Relaxed structures: Pm-3n Nb3Pt(100) on Fm-3m CdF2(110)

3 cells of Nb3Pt(100) on 4 of CdF2(110), with [011] along [1-10]; the film is strained by +4.2% and −1.7% in the plane and −0.6% along its normal. The learned potential PET-MAD placed the film on the substrate, for up to three pairs of terminations. DFT then relaxed up to 6 Å on each side of the interface, with the rest of the substrate held and the rest of the film rigid, and the same atoms of each slab alone.

The interface (40 Cd, 80 F, 45 Nb and 15 Pt atoms), relaxed in r2SCAN+rVV10:
180
Lattice="-7.6063 0 0 -3.8031 -10.7569 0 0 0 43.2" pbc="T T F"
F -7.603 -9.34 6.605
F -3.8 -9.34 6.605
F -7.609 -6.793 6.599
F -3.805 -6.793 6.599
F -7.603 -3.962 6.605
F -3.8 -3.962 6.605
F -7.609 -1.414 6.599
F -3.805 -1.414 6.599
Cd -9.507 -8.066 6.796
Cd -5.704 -8.066 6.796
Cd -5.704 -2.688 6.796
Cd -1.9 -2.688 6.796
Cd -7.607 -5.379 8.446
Cd -3.804 -5.379 8.446
Cd -3.804 -0.001 8.446
Cd -0.001 -0.001 8.446
F -9.508 -9.439 8.578
F -5.705 -9.439 8.578
F -9.51 -6.698 8.581
F -5.707 -6.698 8.581
F -5.704 -4.06 8.578
F -1.901 -4.06 8.578
F -5.707 -1.32 8.581
F -1.903 -1.32 8.581
F -7.607 -9.415 10.426
F -3.804 -9.415 10.426
F -7.608 -6.723 10.426
F -3.805 -6.723 10.426
F -7.608 -4.036 10.426
F -3.804 -4.036 10.426
F -7.608 -1.345 10.426
F -3.805 -1.345 10.426
Cd -9.509 -8.068 10.462
Cd -5.706 -8.068 10.462
Cd -5.706 -2.69 10.462
Cd -1.903 -2.69 10.462
F -9.508 -9.412 12.327
F -5.705 -9.412 12.327
F -9.508 -6.723 12.327
F -5.705 -6.723 12.327
Cd -7.606 -5.379 12.327
Cd -3.803 -5.379 12.327
F -5.705 -4.034 12.327
F -1.902 -4.034 12.327
F -5.705 -1.345 12.327
F -1.902 -1.345 12.327
Cd -3.803 0 12.327
Cd 0 0 12.327
F -7.606 -9.412 14.229
F -3.803 -9.412 14.229
Cd -9.508 -8.068 14.229
Cd -5.705 -8.068 14.229
F -7.606 -6.723 14.229
F -3.803 -6.723 14.229
F -7.606 -4.034 14.229
F -3.803 -4.034 14.229
Cd -5.705 -2.689 14.229
Cd -1.902 -2.689 14.229
F -7.606 -1.345 14.229
F -3.803 -1.345 14.229
F -9.508 -9.412 16.131
F -5.705 -9.412 16.131
F -9.508 -6.723 16.131
F -5.705 -6.723 16.131
Cd -7.606 -5.379 16.131
Cd -3.803 -5.379 16.131
F -5.705 -4.034 16.131
F -1.902 -4.034 16.131
F -5.705 -1.345 16.131
F -1.902 -1.345 16.131
Cd -3.803 0 16.131
Cd 0 0 16.131
F -7.606 -9.412 18.032
F -3.803 -9.412 18.032
Cd -9.508 -8.068 18.032
Cd -5.705 -8.068 18.032
F -7.606 -6.723 18.032
F -3.803 -6.723 18.032
F -7.606 -4.034 18.032
F -3.803 -4.034 18.032
Cd -5.705 -2.689 18.032
Cd -1.902 -2.689 18.032
F -7.606 -1.345 18.032
F -3.803 -1.345 18.032
Cd -7.611 -10.748 19.929
F -9.504 -9.394 19.871
F -5.683 -9.434 19.944
F -5.714 -6.733 19.911
F -9.506 -6.649 19.925
Cd -7.601 -5.365 19.935
Cd -3.815 -5.38 19.941
F -5.71 -4.057 19.942
F -1.895 -4.005 19.941
F -5.748 -1.337 19.887
Cd -7.605 -0.002 19.949
F -1.891 -1.335 19.979
Cd -9.446 -7.971 21.671
Cd -5.807 -2.709 21.697
F -7.676 -9.437 21.828
F -3.638 -9.389 21.831
Cd -5.724 -8.222 21.845
F -3.935 -1.375 21.768
F -3.964 -6.789 21.882
F -7.457 -6.748 21.881
F -3.71 -4.08 21.873
F -7.706 -4.004 21.91
Cd -1.925 -2.608 21.879
F -7.562 -1.299 21.956
F -9.522 -6.111 23.442
F -5.544 -9.668 23.58
Cd -4.146 -5.377 23.7
F -9.398 -8.547 23.777
Cd -7.355 -5.454 23.774
F -4.981 -2.74 23.755
F -2.197 -1.362 23.757
Cd -4.438 -0.44 23.82
Cd -10.921 -10.37 23.862
F -6.044 -7.475 24.694
F -7.408 -2.392 24.741
F -2.179 -3.705 24.784
Nb -9.679 -7.203 25.326
Nb -5.843 -3.711 25.393
Nb -2.027 -0.007 25.361
Nb -4.903 -6.432 26.403
Nb -8.72 -9.986 26.52
Nb -6.837 -8.23 26.523
Nb -1.162 -2.812 26.478
Nb -6.864 -1.029 26.504
Pt -3.911 -9.103 26.606
Pt -7.788 -5.506 26.574
Nb -3.053 -4.602 26.564
Pt -3.96 -1.85 26.692
Nb -9.682 -7.28 27.857
Nb -5.878 -3.734 27.859
Nb -2.06 -0.114 27.885
Nb -4.967 -8.209 29.044
Nb -8.748 -4.601 29.048
Nb -10.622 -9.989 29.092
Pt -7.812 -9.103 29.098
Nb -6.842 -6.423 29.052
Pt -4.016 -5.551 29.087
Nb -3.036 -2.824 29.092
Pt -7.802 -1.927 29.073
Nb -4.977 -1.028 29.078
Nb -9.706 -7.29 30.383
Nb -5.91 -3.716 30.389
Nb -2.098 -0.144 30.402
Nb -8.757 -9.991 31.643
Pt -3.991 -9.102 31.646
Nb -6.833 -8.208 31.641
Nb -4.954 -6.405 31.643
Pt -7.794 -5.516 31.646
Nb -3.029 -4.622 31.641
Nb -1.151 -2.819 31.643
Pt -3.991 -1.931 31.646
Nb -6.833 -1.036 31.641
Nb -9.701 -7.306 32.977
Nb -5.898 -3.721 32.977
Nb -2.095 -0.135 32.977
Pt -7.798 -9.1 34.15
Pt -3.995 -5.514 34.15
Pt -7.798 -1.929 34.15
Nb -10.626 -9.985 34.152
Nb -4.972 -8.223 34.152
Nb -6.822 -6.399 34.152
Nb -8.775 -4.637 34.152
Nb -3.019 -2.813 34.152
Nb -4.972 -1.051 34.152
Nb -9.699 -7.313 35.62
Nb -5.896 -3.727 35.62
Nb -2.093 -0.141 35.62
Pt -4.001 -9.098 36.546
Pt -7.804 -5.512 36.546
Pt -4.001 -1.927 36.546
Nb -8.702 -10.022 36.605
Nb -6.897 -8.164 36.604
Nb -4.899 -6.436 36.605
Nb -3.094 -4.578 36.604
Nb -1.096 -2.851 36.605
Nb -6.897 -0.993 36.604

The strained slab of Pm-3n Nb3Pt(100) alone (45 Nb and 15 Pt atoms), relaxed in r2SCAN+rVV10:
60
Lattice="-7.6063 0 0 -3.8031 -10.7569 0 0 0 25.6" pbc="T T F"
Nb -9.775 -7.285 7.18
Nb -5.973 -3.708 7.18
Nb -2.169 -0.121 7.18
Pt -4.062 -9.067 8.224
Pt -7.865 -5.481 8.223
Pt -4.064 -1.894 8.224
Nb -8.759 -9.932 8.365
Nb -6.935 -8.168 8.363
Nb -4.955 -6.347 8.364
Nb -3.132 -4.582 8.362
Nb -1.152 -2.762 8.363
Nb -6.934 -0.997 8.365
Nb -9.757 -7.271 9.616
Nb -5.955 -3.686 9.616
Nb -2.152 -0.1 9.616
Nb -10.686 -9.947 10.823
Nb -5.01 -8.159 10.827
Nb -6.883 -6.362 10.823
Nb -8.813 -4.572 10.827
Nb -3.079 -2.777 10.822
Nb -5.009 -0.987 10.828
Pt -7.844 -9.053 10.913
Pt -4.041 -5.467 10.911
Pt -7.845 -1.881 10.913
Nb -9.749 -7.259 12.194
Nb -5.945 -3.674 12.194
Nb -2.142 -0.089 12.194
Nb -8.81 -9.944 13.419
Pt -4.044 -9.055 13.421
Nb -6.886 -8.161 13.416
Nb -5.007 -6.359 13.419
Pt -7.847 -5.47 13.421
Nb -3.083 -4.576 13.416
Nb -1.204 -2.773 13.419
Pt -4.044 -1.884 13.421
Nb -6.886 -0.99 13.416
Nb -9.755 -7.26 14.752
Nb -5.952 -3.674 14.752
Nb -2.148 -0.089 14.752
Nb -10.679 -9.938 15.927
Pt -7.851 -9.053 15.925
Nb -5.025 -8.176 15.927
Nb -6.875 -6.352 15.927
Pt -4.048 -5.468 15.925
Nb -8.828 -4.59 15.927
Nb -3.072 -2.767 15.927
Pt -7.851 -1.882 15.925
Nb -5.025 -1.005 15.927
Nb -9.753 -7.266 17.395
Nb -5.949 -3.68 17.395
Nb -2.146 -0.095 17.395
Pt -4.054 -9.051 18.321
Pt -7.857 -5.466 18.321
Pt -4.054 -1.88 18.321
Nb -8.756 -9.975 18.381
Nb -6.951 -8.117 18.379
Nb -4.952 -6.39 18.381
Nb -3.148 -4.532 18.379
Nb -1.149 -2.804 18.381
Nb -6.951 -0.946 18.379

The interface (40 Cd, 80 F, 45 Nb and 15 Pt atoms), relaxed in r2SCAN+rVV10:
180
Lattice="-7.6063 0 0 -3.8031 -10.7569 0 0 0 44.8" pbc="T T F"
F -7.603 -9.34 7.022
F -3.8 -9.34 7.022
F -7.609 -6.793 7.016
F -3.805 -6.793 7.016
F -7.603 -3.962 7.022
F -3.8 -3.962 7.022
F -7.609 -1.414 7.016
F -3.805 -1.414 7.016
Cd -9.507 -8.066 7.213
Cd -5.704 -8.066 7.213
Cd -5.704 -2.688 7.213
Cd -1.9 -2.688 7.213
Cd -7.607 -5.379 8.863
Cd -3.804 -5.379 8.863
Cd -3.804 -0.001 8.863
Cd -0.001 -0.001 8.863
F -9.508 -9.439 8.995
F -5.705 -9.439 8.995
F -9.51 -6.698 8.999
F -5.707 -6.698 8.999
F -5.704 -4.06 8.995
F -1.901 -4.06 8.995
F -5.707 -1.32 8.999
F -1.903 -1.32 8.999
F -7.607 -9.415 10.844
F -3.804 -9.415 10.844
F -7.608 -6.723 10.844
F -3.805 -6.723 10.844
F -7.608 -4.036 10.844
F -3.804 -4.036 10.844
F -7.608 -1.345 10.844
F -3.805 -1.345 10.844
Cd -9.509 -8.068 10.879
Cd -5.706 -8.068 10.879
Cd -5.706 -2.69 10.879
Cd -1.903 -2.69 10.879
F -9.508 -9.412 12.745
F -5.705 -9.412 12.745
F -9.508 -6.723 12.745
F -5.705 -6.723 12.745
Cd -7.606 -5.379 12.745
Cd -3.803 -5.379 12.745
F -5.705 -4.034 12.745
F -1.902 -4.034 12.745
F -5.705 -1.345 12.745
F -1.902 -1.345 12.745
Cd -3.803 0 12.745
Cd 0 0 12.745
F -7.606 -9.412 14.646
F -3.803 -9.412 14.646
Cd -9.508 -8.068 14.646
Cd -5.705 -8.068 14.646
F -7.606 -6.723 14.646
F -3.803 -6.723 14.646
F -7.606 -4.034 14.646
F -3.803 -4.034 14.646
Cd -5.705 -2.689 14.646
Cd -1.902 -2.689 14.646
F -7.606 -1.345 14.646
F -3.803 -1.345 14.646
F -9.508 -9.412 16.548
F -5.705 -9.412 16.548
F -9.508 -6.723 16.548
F -5.705 -6.723 16.548
Cd -7.606 -5.379 16.548
Cd -3.803 -5.379 16.548
F -5.705 -4.034 16.548
F -1.902 -4.034 16.548
F -5.705 -1.345 16.548
F -1.902 -1.345 16.548
Cd -3.803 0 16.548
Cd 0 0 16.548
F -7.606 -9.412 18.45
F -3.803 -9.412 18.45
Cd -9.508 -8.068 18.45
Cd -5.705 -8.068 18.45
F -7.606 -6.723 18.45
F -3.803 -6.723 18.45
F -7.606 -4.034 18.45
F -3.803 -4.034 18.45
Cd -5.705 -2.689 18.45
Cd -1.902 -2.689 18.45
F -7.606 -1.345 18.45
F -3.803 -1.345 18.45
Cd -7.592 -10.747 20.33
F -9.575 -9.43 20.347
F -9.486 -6.717 20.268
Cd -3.805 -5.379 20.341
F -5.724 -4.04 20.267
F -5.628 -1.322 20.347
Cd -0.009 -0.01 20.333
F -5.626 -9.403 20.381
F -5.721 -6.744 20.424
Cd -7.601 -5.379 20.364
F -1.881 -4.022 20.415
F -1.979 -1.348 20.355
F -7.603 -9.445 22.131
F -7.622 -1.366 22.078
Cd -9.465 -8.119 22.193
F -3.597 -6.729 22.217
F -3.997 -4.002 22.193
Cd -5.747 -2.618 22.215
Cd -5.773 -8.115 22.292
F -7.816 -6.698 22.303
F -7.388 -4.072 22.296
Cd -1.831 -2.649 22.264
F -3.798 -1.377 22.43
F -3.777 -9.39 22.465
F -5.71 -6.546 23.759
F -1.891 -4.144 23.796
Cd -3.826 -5.336 23.991
Cd -7.597 -5.361 24.16
F -6.261 -1.444 24.321
F -6.205 -9.324 24.439
F -8.884 -9.092 24.363
F -1.345 -1.241 24.448
Cd -4.014 -0.473 24.404
Cd -11.068 -10.107 24.513
F -5.643 -3.738 24.648
F -9.621 -6.839 24.696
Nb -8.588 -7.984 26.301
Nb -6.662 -2.519 26.275
Nb -6.511 -9.608 26.457
Nb -1.152 -0.905 26.46
Nb -2.855 -6.165 26.612
Nb -4.78 -4.301 26.577
Pt -3.837 -8.765 26.786
Pt -7.637 -5.228 26.807
Pt -3.834 -1.701 26.773
Nb -9.533 -10.615 27.599
Nb -5.787 -6.993 27.662
Nb -1.876 -3.474 27.673
Pt -7.632 -8.844 28.971
Pt -7.629 -1.634 28.963
Nb -4.792 -9.739 29.108
Nb -2.831 -7.942 29.107
Nb -8.597 -6.16 29.126
Pt -3.833 -5.237 29.065
Nb -6.662 -4.321 29.123
Nb -4.831 -2.532 29.1
Nb -2.875 -0.738 29.107
Nb -9.538 -10.614 30.237
Nb -5.743 -7.036 30.271
Nb -1.921 -3.436 30.274
Nb -6.675 -9.716 31.609
Pt -3.834 -8.818 31.608
Nb -8.596 -7.931 31.607
Nb -2.872 -6.13 31.609
Pt -7.638 -5.232 31.608
Nb -4.793 -4.346 31.607
Nb -6.675 -2.544 31.609
Pt -3.834 -1.647 31.608
Nb -0.99 -0.76 31.607
Nb -9.538 -10.615 32.846
Nb -5.735 -7.029 32.846
Nb -1.932 -3.444 32.846
Pt -7.635 -8.82 34.144
Pt -3.832 -5.235 34.144
Pt -7.635 -1.649 34.144
Nb -4.79 -9.713 34.184
Nb -2.876 -7.925 34.188
Nb -8.593 -6.128 34.184
Nb -6.679 -4.339 34.188
Nb -4.79 -2.542 34.184
Nb -2.876 -0.753 34.188
Nb -9.537 -10.615 35.418
Nb -5.734 -7.029 35.418
Nb -1.93 -3.443 35.418
Nb -6.706 -9.722 36.635
Nb -8.567 -7.926 36.636
Nb -2.903 -6.136 36.635
Nb -4.764 -4.34 36.636
Nb -6.706 -2.55 36.635
Nb -0.961 -0.754 36.636
Pt -3.83 -8.827 36.742
Pt -7.634 -5.242 36.742
Pt -3.83 -1.656 36.742
Nb -9.531 -10.631 37.832
Nb -5.728 -7.045 37.832
Nb -1.924 -3.46 37.832

The strained slab of Pm-3n Nb3Pt(100) alone (45 Nb and 15 Pt atoms), relaxed in r2SCAN+rVV10:
60
Lattice="-7.6063 0 0 -3.8031 -10.7569 0 0 0 25.6" pbc="T T F"
Nb -6.673 -9.71 7.17
Nb -8.57 -7.935 7.175
Nb -2.879 -6.133 7.17
Nb -4.767 -4.347 7.174
Nb -6.685 -2.547 7.172
Nb -0.973 -0.768 7.172
Pt -3.828 -8.823 7.282
Pt -7.633 -5.238 7.281
Pt -3.827 -1.647 7.284
Nb -9.529 -10.614 8.173
Nb -5.723 -7.023 8.177
Nb -1.921 -3.444 8.179
Pt -7.622 -8.825 9.617
Pt -3.817 -5.237 9.62
Pt -7.621 -1.651 9.618
Nb -4.8 -9.72 9.664
Nb -2.84 -7.927 9.664
Nb -8.603 -6.135 9.664
Nb -6.643 -4.341 9.662
Nb -4.801 -2.548 9.665
Nb -2.84 -0.756 9.664
Nb -9.527 -10.615 10.848
Nb -5.725 -7.03 10.849
Nb -1.92 -3.444 10.85
Nb -6.665 -9.717 12.174
Pt -3.824 -8.819 12.173
Nb -8.586 -7.933 12.172
Nb -2.861 -6.131 12.174
Pt -7.627 -5.234 12.173
Nb -4.782 -4.347 12.172
Nb -6.665 -2.546 12.174
Pt -3.824 -1.648 12.173
Nb -0.979 -0.761 12.172
Nb -9.528 -10.616 13.411
Nb -5.725 -7.03 13.411
Nb -1.921 -3.445 13.411
Nb -4.779 -9.714 14.749
Pt -7.624 -8.822 14.71
Nb -8.582 -6.129 14.749
Pt -3.821 -5.236 14.71
Nb -4.779 -2.543 14.749
Pt -7.624 -1.65 14.71
Nb -2.865 -7.926 14.753
Nb -6.668 -4.34 14.753
Nb -2.865 -0.755 14.753
Nb -9.526 -10.616 15.983
Nb -5.723 -7.03 15.983
Nb -1.92 -3.445 15.983
Nb -6.695 -9.723 17.2
Nb -8.556 -7.927 17.202
Nb -2.892 -6.137 17.2
Nb -4.753 -4.341 17.202
Nb -6.695 -2.552 17.2
Nb -0.95 -0.755 17.202
Pt -3.82 -8.829 17.307
Pt -7.623 -5.243 17.307
Pt -3.82 -1.657 17.307
Nb -9.52 -10.632 18.398
Nb -5.717 -7.047 18.398
Nb -1.914 -3.461 18.398
